Relaxed point defects in Na2BiSbO6 (R3)

Each is one defect in a periodic cell, named by the atoms that it adds and removes. Nearby atoms may have rearranged, and its site needn't be the most stable one. Unless it was free, the lattice is the bulk crystal's, which may come from another functional.

Bi in place of one O atom (Bi7Na12O35Sb6, charge +3), loosely relaxed in r2SCAN:
60
Lattice="-2.7273 -7.8729 5.2909 -8.1818 1.5746 5.2909 -8.1818 -1.5746 -5.2909" pbc="T T T"
Bi -8.251 -1.627 -5.205
O -9.998 -1.386 -3.795
Bi -7.978 -1.463 -2.298
O -9.269 -6.033 -1.553
O -11.994 -1.331 -1.485
O -8.666 -3.208 -1.415
O -6.208 -1.153 -1.069
Na -10.823 -3.065 -0.507
Na -5.447 -3.263 -0.42
Na -11.04 -5.916 0.281
Na -13.483 -1.704 0.435
Na -2.901 -1.637 0.478
Na -8.18 -1.587 0.702
O -15.69 -1.757 1.339
O -7.21 0.328 1.332
O -12.832 -6.51 1.543
O -15.468 -4.51 1.469
O -10.013 -4.461 1.526
O -4.606 -4.451 1.504
O -12.451 -3.355 1.475
O -7.042 -3.326 1.476
O -10.256 -1.75 1.509
O -4.824 -1.733 1.493
O -7.667 -6.559 1.58
O -12.866 0.269 1.76
Bi -2.75 -4.628 2.42
Bi -13.64 -4.768 2.483
Bi -8.205 -4.707 2.516
Bi -10.893 -0.058 2.501
Bi -5.435 0.006 2.46
Sb -16.343 -3.151 2.679
Sb -13.622 -7.92 2.762
Sb -10.939 -3.181 2.796
Sb -5.497 -3.125 2.764
Sb -7.904 -7.796 3.136
O -3.397 -6.367 3.649
O -14.701 -3.404 3.745
O -9.031 0.301 3.74
O -14.247 -6.334 3.775
O -12.011 -4.447 3.846
O -6.538 -4.426 3.832
O -9.271 -3.407 3.818
O -3.806 -3.346 3.781
O -11.499 -1.562 3.849
O -6.147 -1.524 3.767
O -6.162 -8.027 3.909
O -8.773 -6.252 3.934
O -12.12 -8.16 4.027
Na -10.976 -6.265 4.661
Na -16.22 -6.148 4.734
Na -8.141 -1.783 4.833
Na -5.493 -6.075 4.908
Na -13.657 -4.706 5.687
Na -8.205 -4.735 5.712
O -10.324 -4.736 6.564
O -12.555 -6.512 6.674
O -9.755 -1.63 6.734
O -7.009 -6.417 6.77
Sb -10.888 -6.221 7.689
O -9.294 -6.39 8.942

Bi in place of one O atom (Bi7Na12O35Sb6, charge +5), loosely relaxed in r2SCAN:
60
Lattice="-2.7273 -7.8729 5.2909 -8.1818 1.5746 5.2909 -8.1818 -1.5746 -5.2909" pbc="T T T"
O -9.83 -1.276 -3.834
Bi -8.286 -1.873 -2.56
O -6.55 -1.242 -1.583
O -9.405 -6.198 -1.521
O -11.98 -1.201 -1.455
O -8.878 -3.425 -1.376
O -9.233 -0.435 -1.377
Na -5.451 -3.236 -0.632
Na -10.726 -2.748 -0.368
Bi -10.182 -7.372 0.059
Na -12.102 -4.916 0.165
Na -2.636 -1.607 0.436
Na -13.686 -1.73 0.519
Na -8.082 -1.404 0.654
O -4.906 -1.72 1.203
O -4.67 -4.489 1.256
O -7.16 -3.348 1.336
O -7.936 -6.714 1.384
O -12.828 -6.415 1.542
O -10.122 -4.568 1.53
O -15.371 -4.583 1.599
O -12.493 -3.271 1.621
O -10.145 -1.773 1.585
O -15.591 -1.829 1.672
O -12.719 0.154 1.76
O -7.144 0.42 1.757
Bi -2.84 -4.656 2.191
Bi -8.25 -4.773 2.446
Bi -5.265 -0.088 2.387
Sb -5.552 -3.164 2.496
Bi -10.773 -0.084 2.631
Sb -13.508 -7.857 2.722
Bi -13.576 -4.731 2.7
Sb -16.341 -3.356 2.825
Sb -10.874 -3.18 2.851
Sb -7.944 -7.891 3.002
O -3.762 -3.181 3.365
O -6.458 -4.52 3.614
O -6.02 -1.59 3.676
O -3.514 -6.103 3.789
O -9.184 -3.471 3.816
O -6.306 -8.098 3.949
O -13.962 -6.381 3.92
O -8.691 -6.331 3.894
O -11.431 -1.608 3.925
O -9.117 0.262 3.93
O -11.913 -4.44 3.953
O -14.78 -3.56 3.992
O -17.702 -7.583 4.314
Na -8.116 -1.659 4.807
Na -15.632 -7.079 4.946
Na -10.915 -6.294 4.888
Na -5.542 -6.192 4.853
Na -8.199 -4.738 5.721
Na -13.717 -4.837 5.795
O -9.616 -1.766 6.738
O -6.91 -6.419 6.768
O -10.243 -4.879 6.846
O -12.453 -6.455 6.893
Sb -10.927 -6.223 8.183

Bi in place of one O atom (Bi7Na12O35Sb6, charge +7), loosely relaxed in r2SCAN:
60
Lattice="-2.7273 -7.8729 5.2909 -8.1818 1.5746 5.2909 -8.1818 -1.5746 -5.2909" pbc="T T T"
Bi -8.477 -1.714 -3.047
O -8.697 -3.108 -1.499
O -9.274 -6.001 -1.449
O -11.8 -1.26 -1.3
O -4.172 -0.415 -1.326
Na -5.315 -3.515 -0.462
Na -10.854 -3.276 -0.444
Na -2.679 -1.787 0.33
Na -8.331 -1.63 0.293
Na -10.887 -6.35 0.391
Na -13.588 -1.527 0.991
O -7.54 -6.25 1.41
O -4.52 -4.41 1.444
O -12.454 -3.351 1.431
O -6.93 -3.092 1.425
O -10.158 -1.889 1.443
O -15.728 -1.754 1.42
O -2.124 0.255 1.387
O -12.514 0.401 1.409
O -13 -6.475 1.452
O -10.062 -4.582 1.526
O -15.461 -4.411 1.469
O -9.717 -8.244 1.571
O -4.764 -1.386 1.571
O -7.065 0.155 1.599
Bi -8.193 -4.453 2.326
Sb -8.077 -7.755 2.419
Bi -13.661 -4.727 2.442
Bi -10.711 -0.156 2.359
Bi -2.687 -4.708 2.468
Sb -13.624 -7.819 2.762
Sb -16.353 -3.193 2.785
Sb -10.973 -3.217 2.754
Sb -5.434 -3.248 2.76
Bi -5.466 -0.069 3.215
O -11.877 -8.17 3.646
O -6.593 -4.582 3.68
O -11.568 -1.539 3.683
O -14.249 -6.313 3.796
O -3.336 -6.262 3.787
O -12.055 -4.411 3.842
O -14.7 -3.428 3.791
O -9.277 -3.407 3.787
O -3.789 -3.373 3.761
O -9.203 0.261 3.77
O -8.977 -6.707 3.916
O -6.116 -1.827 3.989
Na -16.342 -6.206 4.583
Na -11.158 -6.213 4.729
Na -5.253 -6.069 4.797
Na -8.24 -1.58 4.875
Bi -8.109 -7.662 5.584
Na -8.289 -4.388 5.649
Na -13.611 -4.749 5.666
O -12.409 -6.482 6.72
O -10.187 -4.916 6.774
O -9.726 -1.705 6.777
O -7.305 -6.374 6.973
Sb -10.92 -6.223 8.055
O -9.385 -6.505 9.323

Bi in place of one O atom (Bi7Na12O35Sb6, charge +2, atomic moments summing to 0.9 μB), loosely relaxed in r2SCAN:
60
Lattice="-2.7273 -7.8729 5.2909 -8.1818 1.5746 5.2909 -8.1818 -1.5746 -5.2909" pbc="T T T"
O -9.874 -1.409 -3.624
Bi -8.035 -1.654 -2.153
O -9.219 -6.164 -1.571
O -11.956 -1.281 -1.409
O -8.741 -3.441 -1.288
O -6.271 -1.169 -0.989
Na -10.84 -3.132 -0.473
Na -5.367 -3.269 -0.448
Bi -10.868 -9.399 0.115
Na -2.823 -1.728 0.122
Na -10.961 -6.001 0.32
Na -13.685 -2.016 0.343
Na -8.088 -1.526 0.783
O -15.368 -4.469 1.44
O -12.387 -3.403 1.415
O -10.127 -1.84 1.422
O -7.136 0.326 1.388
O -4.534 -4.424 1.47
O -6.941 -3.267 1.472
O -15.658 -1.7 1.525
O -4.65 -1.685 1.538
O -12.802 -6.514 1.558
O -9.947 -4.54 1.573
O -9.238 -8.365 1.692
O -7.405 -6.456 1.688
Bi -11.311 -0.13 1.853
Bi -2.712 -4.704 2.425
Bi -13.557 -4.762 2.507
Bi -8.112 -4.644 2.522
Bi -5.368 0.042 2.482
Sb -16.325 -3.239 2.712
Sb -10.858 -3.137 2.742
Sb -5.393 -3.101 2.748
Sb -13.559 -7.898 2.805
Sb -8.108 -7.702 3.143
O -11.59 -1.514 3.566
O -6.342 -8.179 3.661
O -3.421 -6.373 3.678
O -6.096 -1.524 3.75
O -14.21 -6.317 3.818
O -11.936 -4.401 3.835
O -6.452 -4.37 3.839
O -14.666 -3.447 3.772
O -3.73 -3.389 3.789
O -9.211 -3.349 3.81
O -8.98 0.333 3.899
O -8.762 -6.128 3.998
O -12.042 -8.081 4.06
Na -10.929 -6.193 4.739
Na -5.556 -6.206 4.775
Na -8.166 -1.699 4.785
Na -16.216 -6.102 4.855
Na -13.561 -4.704 5.731
Na -8.182 -4.704 5.76
O -10.309 -4.835 6.645
O -12.491 -6.592 6.652
O -9.704 -1.705 6.729
O -6.916 -6.414 6.783
Sb -10.952 -6.338 7.776
O -9.245 -6.382 8.987

Bi in place of one O atom (Bi7Na12O35Sb6, charge +4, atomic moments summing to 0.8 μB), loosely relaxed in r2SCAN:
60
Lattice="-2.7273 -7.8729 5.2909 -8.1818 1.5746 5.2909 -8.1818 -1.5746 -5.2909" pbc="T T T"
O -10.032 -1.325 -3.817
Bi -8.164 -1.763 -2.786
O -9.39 -6.117 -1.543
O -8.78 -3.296 -1.526
O -6.494 -1.253 -1.426
O -12.03 -1.209 -1.4
O -9.231 -0.446 -1.406
Na -5.46 -3.238 -0.625
Na -10.62 -2.743 -0.472
Bi -10.147 -7.318 0.028
Na -12.106 -4.938 0.181
Na -2.657 -1.609 0.446
Na -13.607 -1.782 0.493
Na -8.076 -1.447 0.509
O -4.906 -1.706 1.237
O -4.663 -4.475 1.271
O -7.943 -6.747 1.437
O -7.159 -3.362 1.355
O -10.098 -4.586 1.528
O -15.546 -1.928 1.523
O -12.843 -6.435 1.57
O -15.381 -4.628 1.62
O -12.488 -3.315 1.626
O -10.155 -1.781 1.567
O -12.741 0.129 1.803
O -7.187 0.399 1.765
Bi -2.821 -4.637 2.207
Bi -5.296 -0.07 2.413
Bi -8.234 -4.787 2.477
Sb -5.55 -3.154 2.516
Bi -10.772 -0.088 2.629
Bi -13.592 -4.76 2.718
Sb -13.519 -7.893 2.767
Sb -16.318 -3.284 2.766
Sb -10.875 -3.195 2.837
Sb -7.953 -7.922 3.082
O -3.763 -3.168 3.385
O -6.44 -4.522 3.638
O -6.043 -1.594 3.692
O -3.52 -6.086 3.788
O -9.184 -3.465 3.812
O -8.688 -6.321 3.932
O -11.428 -1.622 3.916
O -9.121 0.276 3.931
O -6.273 -8.087 3.955
O -13.971 -6.391 3.958
O -11.903 -4.453 3.954
O -14.776 -3.544 3.976
O -17.694 -7.557 4.288
Na -8.117 -1.633 4.809
Na -10.958 -6.34 4.872
Na -5.536 -6.213 4.933
Na -15.63 -7.101 4.991
Na -8.229 -4.726 5.739
Na -13.734 -4.819 5.81
O -9.624 -1.776 6.689
O -10.27 -4.875 6.835
O -12.476 -6.444 6.894
O -6.99 -6.353 6.854
Sb -10.943 -6.204 8.181

Bi in place of one O atom (Bi7Na12O35Sb6, charge +6, atomic moments summing to 0.9 μB), loosely relaxed in r2SCAN:
60
Lattice="-2.7273 -7.8729 5.2909 -8.1818 1.5746 5.2909 -8.1818 -1.5746 -5.2909" pbc="T T T"
Bi -8.424 -1.704 -3.023
O -8.686 -3.106 -1.483
O -9.273 -6.008 -1.436
O -11.798 -1.265 -1.33
Na -5.366 -3.554 -0.409
Na -10.874 -3.263 -0.429
Bi -5.461 0.046 0.184
Na -10.892 -6.322 0.403
Na -2.656 -1.789 0.368
Na -8.391 -1.639 0.367
Na -13.587 -1.52 0.897
O -7.54 -6.177 1.283
O -13.031 -6.492 1.405
O -12.469 -3.333 1.445
O -15.709 -1.763 1.44
O -2.064 0.228 1.384
O -10.061 -4.513 1.538
O -15.483 -4.437 1.476
O -4.534 -4.438 1.479
O -6.965 -3.099 1.474
O -10.231 -1.812 1.497
O -9.71 -8.202 1.582
O -4.736 -1.52 1.657
O -7.131 0.146 1.686
Sb -8.019 -7.675 2.33
Bi -13.661 -4.737 2.423
Bi -8.208 -4.484 2.406
Bi -10.793 -0.078 2.439
Bi -2.698 -4.732 2.489
Sb -13.636 -7.846 2.718
Sb -16.359 -3.199 2.792
Sb -10.988 -3.172 2.78
Sb -5.431 -3.216 2.773
Bi -5.466 -0.056 3.155
O -11.877 -8.15 3.633
O -6.574 -4.553 3.718
O -11.631 -1.518 3.736
O -6.711 -8.131 3.786
O -8.835 -6.516 3.766
O -14.243 -6.329 3.755
O -3.33 -6.285 3.811
O -12.055 -4.421 3.831
O -14.698 -3.445 3.78
O -9.304 -3.382 3.832
O -3.788 -3.406 3.796
O -9.231 0.262 3.822
O -6.082 -1.791 4.03
Na -16.328 -6.22 4.552
Na -11.117 -6.202 4.714
Na -5.301 -6.14 4.757
Na -8.224 -1.586 4.876
Na -13.584 -4.766 5.649
Na -8.263 -4.475 5.671
O -15.263 -7.457 6.613
O -12.427 -6.468 6.761
O -10.183 -4.932 6.804
O -9.736 -1.716 6.801
O -7.291 -6.532 6.885
Sb -10.919 -6.261 8.082
O -9.365 -6.511 9.343

Bi in place of one Na atom (Bi7Na11O36Sb6, charge +4), loosely relaxed in r2SCAN:
60
Lattice="-2.7273 -7.8729 5.2909 -8.1818 1.5746 5.2909 -8.1818 -1.5746 -5.2909" pbc="T T T"
O -10.018 -1.315 -3.818
Bi -8.192 -1.499 -2.841
O -9.267 -6.021 -1.58
O -8.776 -3.14 -1.599
O -6.507 -1.364 -1.539
O -11.968 -1.331 -1.471
Na -5.5 -3.185 -0.471
Na -10.864 -3.126 -0.469
Na -10.89 -6.266 0.419
Na -8.174 -1.554 0.403
Na -13.502 -1.504 0.425
Na -2.917 -1.494 0.473
O -15.508 -4.404 1.309
O -15.717 -1.787 1.3
O -9.743 -7.967 1.466
O -12.931 -6.461 1.461
O -7.463 -6.472 1.487
O -4.597 -4.46 1.483
O -12.464 -3.259 1.492
O -7.055 -3.27 1.531
O -12.738 0.282 1.489
O -9.975 -4.424 1.643
O -10.205 -1.712 1.559
O -4.853 -1.707 1.638
O -7.281 0.269 1.55
Bi -13.562 -4.754 2.456
Bi -8.117 -4.786 2.488
Bi -2.784 -4.764 2.471
Bi -10.973 -0.025 2.521
Bi -5.444 0.072 2.518
Sb -16.362 -3.149 2.747
Sb -13.634 -7.876 2.751
Sb -8.178 -7.881 2.755
Sb -5.483 -3.194 2.783
Sb -10.931 -3.111 2.801
O -14.289 -6.28 3.746
O -14.684 -3.425 3.687
O -11.982 -8.115 3.801
O -6.513 -8.142 3.84
O -8.798 -6.3 3.812
O -3.34 -6.325 3.833
O -11.923 -4.459 3.827
O -3.781 -3.366 3.776
O -6.517 -4.468 3.866
O -9.143 -3.216 3.91
O -11.516 -1.571 3.887
O -6.284 -1.6 3.91
O -9.106 0.077 3.914
Na -16.362 -6.266 4.832
Na -10.914 -6.325 4.829
Na -5.439 -6.304 4.83
Bi -8.184 -1.58 4.928
Na -8.187 -4.887 5.704
Na -13.607 -4.792 5.698
O -9.707 -1.702 6.606
O -7.005 -6.444 6.767
O -10.221 -4.881 6.79
O -12.478 -6.46 6.96
Sb -10.859 -6.288 8.097
O -9.23 -6.557 9.173

Sb in place of one O atom (Bi6Na12O35Sb7, charge +1), loosely relaxed in r2SCAN:
60
Lattice="-2.7273 -7.8729 5.2909 -8.1818 1.5746 5.2909 -8.1818 -1.5746 -5.2909" pbc="T T T"
Sb -8.266 -1.58 -5.04
O -10.022 -1.372 -3.915
O -5.636 -1.117 -3.589
Bi -7.913 -1.488 -2.2
O -9.203 -6.06 -1.549
O -11.929 -1.309 -1.469
O -8.69 -3.277 -1.376
O -6.259 -1.069 -0.877
Na -10.805 -3.122 -0.482
Na -5.355 -3.222 -0.436
Na -2.854 -1.679 0.145
Na -10.997 -6.056 0.279
Na -13.701 -1.773 0.399
Na -8.06 -1.575 0.725
O -15.828 -1.718 1.286
O -15.435 -4.445 1.433
O -12.431 -3.344 1.415
O -10.062 -1.915 1.438
O -12.857 -6.479 1.501
O -4.554 -4.455 1.508
O -6.97 -3.307 1.495
O -7.214 0.288 1.482
O -7.493 -6.472 1.638
O -10.011 -4.604 1.588
O -4.7 -1.723 1.55
Bi -11.229 -0.129 1.824
Bi -13.611 -4.732 2.473
Bi -8.161 -4.693 2.523
Bi -2.711 -4.691 2.456
Bi -5.401 0.01 2.503
Sb -13.594 -7.894 2.723
Sb -10.879 -3.153 2.739
Sb -16.362 -3.145 2.668
Sb -5.429 -3.133 2.782
Sb -7.981 -7.78 3.149
O -11.554 -1.51 3.573
O -6.212 -8.137 3.681
O -14.664 -3.317 3.683
O -14.277 -6.304 3.75
O -3.359 -6.319 3.762
O -11.978 -4.417 3.817
O -6.485 -4.427 3.847
O -9.238 -3.399 3.83
O -3.755 -3.379 3.809
O -6.1 -1.556 3.797
O -8.8 -6.212 3.938
O -12.118 -8.069 3.995
O -8.994 0.457 4.077
Na -16.294 -6.203 4.841
Na -10.961 -6.216 4.8
Na -5.517 -6.231 4.818
Na -8.19 -1.685 4.78
Na -13.607 -4.702 5.726
Na -8.173 -4.706 5.725
O -12.423 -6.486 6.734
O -10.215 -4.821 6.726
O -9.781 -1.673 6.735
O -7.003 -6.408 6.774
Sb -10.908 -6.284 7.886
O -9.244 -6.455 9.074

Sb in place of one O atom (Bi6Na12O35Sb7, charge +3), loosely relaxed in r2SCAN:
60
Lattice="-2.7273 -7.8729 5.2909 -8.1818 1.5746 5.2909 -8.1818 -1.5746 -5.2909" pbc="T T T"
Sb -8.273 -1.645 -5.162
O -9.925 -1.362 -3.927
Bi -7.944 -1.43 -2.31
O -9.25 -6.026 -1.562
O -8.692 -3.18 -1.458
O -11.938 -1.35 -1.533
O -6.197 -1.139 -1.041
Na -10.843 -3.099 -0.498
Na -5.441 -3.257 -0.402
Na -10.986 -6.005 0.29
Na -13.524 -1.671 0.417
Na -2.892 -1.63 0.469
Na -8.182 -1.608 0.674
O -15.795 -1.701 1.239
O -15.475 -4.46 1.431
O -7.236 0.292 1.377
O -12.853 -6.479 1.512
O -10.029 -4.462 1.52
O -4.613 -4.483 1.518
O -12.464 -3.315 1.481
O -7.044 -3.329 1.484
O -4.808 -1.763 1.499
O -10.238 -1.74 1.533
O -7.668 -6.559 1.585
O -12.859 0.27 1.779
Bi -2.749 -4.653 2.435
Bi -13.662 -4.742 2.464
Bi -8.218 -4.708 2.513
Bi -10.897 -0.053 2.527
Bi -5.422 -0.02 2.457
Sb -13.62 -7.895 2.719
Sb -16.374 -3.13 2.653
Sb -10.946 -3.182 2.796
Sb -5.492 -3.148 2.776
Sb -7.903 -7.786 3.149
O -3.353 -6.377 3.701
O -14.29 -6.322 3.736
O -14.708 -3.338 3.693
O -12.033 -4.445 3.839
O -6.552 -4.444 3.832
O -9.284 -3.415 3.821
O -3.81 -3.387 3.804
O -6.119 -1.547 3.781
O -6.164 -8.017 3.921
O -8.796 -6.249 3.93
O -11.493 -1.564 3.865
O -9.03 0.373 3.888
O -12.113 -8.112 3.964
Na -10.979 -6.244 4.702
Na -16.267 -6.191 4.757
Na -8.149 -1.767 4.798
Na -5.447 -6.072 4.877
Na -13.67 -4.73 5.691
Na -8.189 -4.73 5.71
O -10.296 -4.768 6.603
O -12.53 -6.513 6.74
O -6.992 -6.452 6.729
O -9.788 -1.643 6.726
Sb -10.857 -6.235 7.757
O -9.268 -6.457 8.992

Sb in place of one O atom (Bi6Na12O35Sb7, charge +5), loosely relaxed in r2SCAN:
60
Lattice="-2.7273 -7.8729 5.2909 -8.1818 1.5746 5.2909 -8.1818 -1.5746 -5.2909" pbc="T T T"
O -9.931 -1.285 -3.815
Bi -8.319 -1.779 -2.589
O -9.385 -6.198 -1.494
O -11.992 -1.22 -1.489
O -6.6 -1.199 -1.547
O -8.876 -3.351 -1.38
Na -5.454 -3.203 -0.574
Na -10.801 -2.791 -0.381
Sb -9.947 -7.594 -0.207
Na -11.717 -5.159 0.269
Na -13.744 -1.899 0.489
Na -2.67 -1.579 0.478
Na -8.135 -1.48 0.602
O -4.699 -4.481 1.332
O -4.878 -1.727 1.277
O -7.139 -3.331 1.402
O -7.769 -6.68 1.466
O -12.925 -6.404 1.51
O -12.429 -3.337 1.549
O -15.405 -4.482 1.56
O -10.036 -4.532 1.56
O -10.181 -1.754 1.592
O -15.652 -1.747 1.628
O -7.19 0.392 1.622
O -12.782 0.091 1.859
Bi -2.86 -4.619 2.214
Bi -5.32 -0.052 2.371
Bi -8.207 -4.778 2.499
Bi -13.601 -4.711 2.635
Sb -5.559 -3.131 2.588
Sb -13.575 -7.828 2.704
Bi -10.811 -0.095 2.676
Sb -16.336 -3.273 2.823
Sb -10.86 -3.196 2.857
Sb -7.958 -7.879 3.038
O -3.779 -3.203 3.472
O -6.452 -4.488 3.705
O -6.079 -1.522 3.691
O -12.005 -8.223 3.886
O -14.095 -6.332 3.862
O -8.702 -6.323 3.931
O -3.37 -6.16 3.862
O -11.947 -4.451 3.92
O -14.755 -3.481 3.942
O -9.188 -3.474 3.855
O -9.09 0.286 3.897
O -6.322 -8.113 4
O -11.416 -1.637 3.968
Na -10.909 -6.289 4.809
Na -8.18 -1.648 4.812
Na -5.475 -6.196 4.873
Na -15.468 -7.314 5.06
Na -13.75 -4.792 5.746
Na -8.2 -4.691 5.734
O -6.981 -6.395 6.751
O -10.308 -4.842 6.793
O -9.655 -1.716 6.786
O -12.547 -6.447 6.876
Sb -10.955 -6.261 8.043
O -9.367 -6.045 9.339

Sb in place of one O atom (Bi6Na12O35Sb7, charge +7), loosely relaxed in r2SCAN:
60
Lattice="-2.7273 -7.8729 5.2909 -8.1818 1.5746 5.2909 -8.1818 -1.5746 -5.2909" pbc="T T T"
Bi -8.233 -1.691 -2.478
O -6.511 -1.14 -1.537
O -9.391 -6.263 -1.409
O -8.797 -3.313 -1.43
O -11.946 -1.272 -1.431
Na -5.464 -3.188 -0.405
Na -10.938 -3.145 -0.386
Na -11.085 -5.987 0.407
Na -2.878 -1.769 0.403
Na -13.368 -1.593 0.445
Na -8.157 -1.559 0.689
O -12.224 -9.092 1.132
O -15.49 -1.102 1.148
O -7.06 0.34 1.309
O -7.681 -6.474 1.513
O -4.63 -4.503 1.539
O -12.441 -3.27 1.505
O -7.032 -3.289 1.5
O -4.757 -1.789 1.514
O -10.22 -1.744 1.512
O -12.956 -6.445 1.614
O -15.467 -4.424 1.556
O -10.031 -4.449 1.551
O -12.829 0.343 1.637
Bi -2.804 -4.617 2.442
Bi -8.216 -4.67 2.525
Bi -13.601 -4.627 2.527
Bi -10.941 -0.081 2.46
Bi -5.354 -0.083 2.481
Sb -10.906 -3.156 2.831
Sb -5.514 -3.156 2.798
Sb -13.781 -7.679 2.91
Sb -7.904 -7.745 2.994
Sb -16.422 -3.438 2.966
O -8.982 0.162 3.722
O -12.068 -8.154 3.796
O -3.409 -6.622 3.787
O -3.827 -3.426 3.842
O -11.521 -1.545 3.841
O -6.077 -1.511 3.821
O -6.231 -8.096 3.892
O -8.701 -6.274 3.937
O -14.324 -6.149 3.901
O -12.013 -4.407 3.881
O -6.571 -4.4 3.874
O -9.28 -3.432 3.878
O -14.724 -3.338 3.855
Na -10.889 -6.243 4.494
Na -16.244 -6.259 4.937
Na -5.533 -6.086 4.908
Na -8.076 -1.892 4.875
Sb -8.266 1.385 5.024
Na -13.689 -4.706 5.72
Na -8.163 -4.735 5.712
O -12.524 -6.58 6.62
O -10.296 -4.69 6.626
O -6.964 -6.466 6.809
O -9.676 -1.605 6.909
Sb -10.868 -6.266 7.552
O -9.416 -6.414 9.088

Sb in place of one O atom (Bi6Na12O35Sb7, charge +2, atomic moments summing to 0.9 μB), loosely relaxed in r2SCAN:
60
Lattice="-2.7273 -7.8729 5.2909 -8.1818 1.5746 5.2909 -8.1818 -1.5746 -5.2909" pbc="T T T"
O -9.909 -1.38 -3.869
O -5.681 -1.171 -3.476
Bi -7.879 -1.577 -2.266
O -9.221 -6.079 -1.546
O -11.895 -1.304 -1.485
O -8.694 -3.284 -1.389
O -6.323 -1.072 -0.867
Na -10.826 -3.12 -0.488
Na -5.36 -3.236 -0.42
Sb -10.955 -9.395 0.156
Na -2.822 -1.678 0.207
Na -10.987 -6.017 0.29
Na -13.701 -1.817 0.392
Na -8.107 -1.565 0.713
O -15.817 -1.673 1.346
O -15.423 -4.448 1.427
O -12.436 -3.341 1.426
O -10.137 -1.856 1.422
O -12.857 -6.477 1.477
O -4.57 -4.464 1.511
O -6.979 -3.297 1.486
O -4.699 -1.724 1.542
O -7.192 0.285 1.462
O -9.995 -4.547 1.559
O -7.538 -6.509 1.672
Bi -11.281 -0.106 1.919
Bi -13.601 -4.739 2.476
Bi -8.166 -4.676 2.521
Bi -2.728 -4.694 2.451
Bi -5.38 0.013 2.496
Sb -13.563 -7.901 2.698
Sb -16.361 -3.185 2.671
Sb -10.886 -3.141 2.741
Sb -5.438 -3.125 2.775
Sb -8.012 -7.747 3.225
O -11.55 -1.503 3.615
O -14.678 -3.35 3.702
O -6.248 -8.128 3.757
O -3.37 -6.36 3.757
O -14.224 -6.329 3.757
O -11.973 -4.411 3.817
O -6.499 -4.412 3.843
O -9.238 -3.368 3.809
O -3.762 -3.386 3.803
O -6.088 -1.54 3.795
O -12.008 -8.084 3.894
O -8.823 -6.173 3.973
O -8.98 0.453 4.059
Na -16.256 -6.2 4.821
Na -10.974 -6.216 4.769
Na -5.507 -6.184 4.805
Na -8.189 -1.684 4.776
Na -13.611 -4.713 5.731
Na -8.178 -4.702 5.737
O -12.453 -6.527 6.716
O -6.967 -6.435 6.743
O -10.255 -4.818 6.7
O -9.768 -1.689 6.735
Sb -10.914 -6.302 7.837
O -9.249 -6.436 9.055

Sb in place of one O atom (Bi6Na12O35Sb7, charge +4, atomic moments summing to 0.8 μB), loosely relaxed in r2SCAN:
60
Lattice="-2.7273 -7.8729 5.2909 -8.1818 1.5746 5.2909 -8.1818 -1.5746 -5.2909" pbc="T T T"
O -10.075 -1.315 -3.796
Bi -8.195 -1.674 -2.777
O -9.38 -6.139 -1.541
O -8.798 -3.248 -1.515
O -12.044 -1.223 -1.431
O -6.531 -1.202 -1.384
Na -5.476 -3.197 -0.567
Na -10.703 -2.778 -0.473
Sb -9.926 -7.55 -0.259
Na -11.732 -5.161 0.286
Na -13.674 -1.941 0.45
Na -2.675 -1.577 0.481
Na -8.137 -1.505 0.486
O -4.701 -4.475 1.344
O -4.871 -1.718 1.306
O -7.143 -3.336 1.419
O -7.77 -6.697 1.532
O -12.926 -6.425 1.544
O -15.606 -1.844 1.494
O -15.417 -4.539 1.576
O -10.024 -4.544 1.558
O -12.432 -3.374 1.553
O -10.193 -1.761 1.58
O -7.217 0.378 1.63
O -12.799 0.095 1.896
Bi -2.844 -4.605 2.211
Bi -5.339 -0.04 2.392
Bi -8.2 -4.785 2.524
Sb -5.559 -3.124 2.603
Bi -13.619 -4.739 2.651
Bi -10.816 -0.099 2.672
Sb -13.571 -7.867 2.755
Sb -16.318 -3.209 2.755
Sb -10.869 -3.208 2.845
Sb -7.96 -7.891 3.128
O -3.78 -3.203 3.485
O -6.444 -4.482 3.727
O -6.096 -1.529 3.703
O -12.012 -8.249 3.892
O -14.099 -6.344 3.898
O -3.381 -6.148 3.853
O -11.942 -4.464 3.922
O -14.758 -3.476 3.925
O -9.195 -3.462 3.851
O -9.093 0.284 3.888
O -6.281 -8.1 4.012
O -8.704 -6.3 3.977
O -11.43 -1.647 3.955
Na -10.95 -6.34 4.803
Na -8.166 -1.635 4.816
Na -5.474 -6.2 4.938
Na -15.48 -7.312 5.097
Na -8.222 -4.697 5.741
Na -13.768 -4.783 5.755
O -9.663 -1.723 6.727
O -7.031 -6.348 6.824
O -10.33 -4.843 6.779
O -12.563 -6.443 6.875
Sb -10.967 -6.249 8.041
O -9.37 -6.039 9.322
